Relaxed point defects in Ru2AlB2 (Cmmm)

Each is one defect in a periodic cell, named by the atoms that it adds and removes. Nearby atoms may have rearranged, and its site needn't be the most stable one. Unless it was free, the lattice is the bulk crystal's, which may come from another functional.

One B vacancy (Al15B29Ru30), relaxed in r2SCAN:
74
Lattice="7.3295 -6.3712 0 14.659 0 0 5.8636 0 8.4361" pbc="T T T"
Ru 10.241 -4.551 0.003
Ru 13.185 -4.593 0
Ru 16.136 -4.591 0.007
Ru 7.329 -4.504 0
Ru 19.075 -4.549 0.006
Ru 2.927 -1.819 0.015
Ru 14.658 -1.832 0.011
Al 8.776 -6.354 1.409
Al 20.542 -6.354 1.403
B 11.708 -3.705 1.401
B 14.659 -3.733 1.406
B 17.609 -3.705 1.411
B 5.949 -3.624 1.408
B 8.71 -3.624 1.404
B 4.432 -2.66 1.411
B 10.227 -2.66 1.401
B 13.191 -2.704 1.4
B 16.127 -2.704 1.412
Al 7.329 -0.072 1.406
Al 4.38 -0.012 1.41
Al 10.279 -0.012 1.402
Ru 13.182 -4.591 2.805
Ru 16.133 -4.593 2.812
Ru 19.077 -4.551 2.809
Ru 7.33 -4.504 2.812
Ru 10.243 -4.549 2.806
Ru 5.851 -1.82 2.83
Ru 8.805 -1.822 2.826
Ru 11.732 -1.819 2.797
Ru 14.66 -1.832 2.801
Ru 17.587 -1.821 2.813
Al 20.544 -6.359 4.204
Al 23.443 -6.36 4.211
B 8.792 -3.682 4.216
B 11.72 -3.698 4.203
B 14.658 -3.717 4.202
B 17.597 -3.712 4.218
B 20.528 -3.69 4.219
B 13.194 -2.68 4.196
B 16.126 -2.693 4.21
B 19.058 -2.662 4.227
B 7.328 -2.624 4.194
B 10.26 -2.646 4.217
Al 4.393 -0.013 4.218
Al 7.321 -0.022 4.215
Al 10.265 -0.019 4.207
Ru 16.119 -4.572 5.622
Ru 19.062 -4.572 5.626
Ru 10.261 -4.543 5.624
Ru 13.187 -4.543 5.613
Ru 21.994 -4.543 5.635
Ru 8.79 -1.796 5.645
Ru 11.733 -1.796 5.603
Ru 14.656 -1.808 5.601
Ru 17.591 -1.814 5.624
Ru 20.526 -1.808 5.648
Al 14.637 -6.359 7.044
Al 26.397 -6.36 7.037
B 11.731 -3.682 7.032
B 14.654 -3.69 7.029
B 17.584 -3.712 7.03
B 20.523 -3.717 7.046
B 23.462 -3.698 7.045
B 16.124 -2.662 7.021
B 19.056 -2.693 7.038
B 10.263 -2.646 7.031
Al 10.258 -0.019 7.041
Al 13.202 -0.022 7.033
Al 16.129 -0.013 7.03
B 21.987 -2.68 7.052
B 13.195 -2.624 7.054
Ru 11.718 -1.822 8.422
Ru 14.672 -1.82 8.418
Ru 17.594 -1.821 8.435
